Relaxed crystal structures

Fe5Ir (P-3m1), relaxed in r2SCAN:
{"group": "P-3m1", "cell": {"a": 4.127, "c": 5.032}, "sites": [["Ir", "1a", 0, 0, 0], ["Fe", "1b", 0, 0, 0.5], ["Fe", "2d", "1/3", "2/3", 0.1749], ["Fe", "2d", "1/3", "2/3", 0.6633]]}
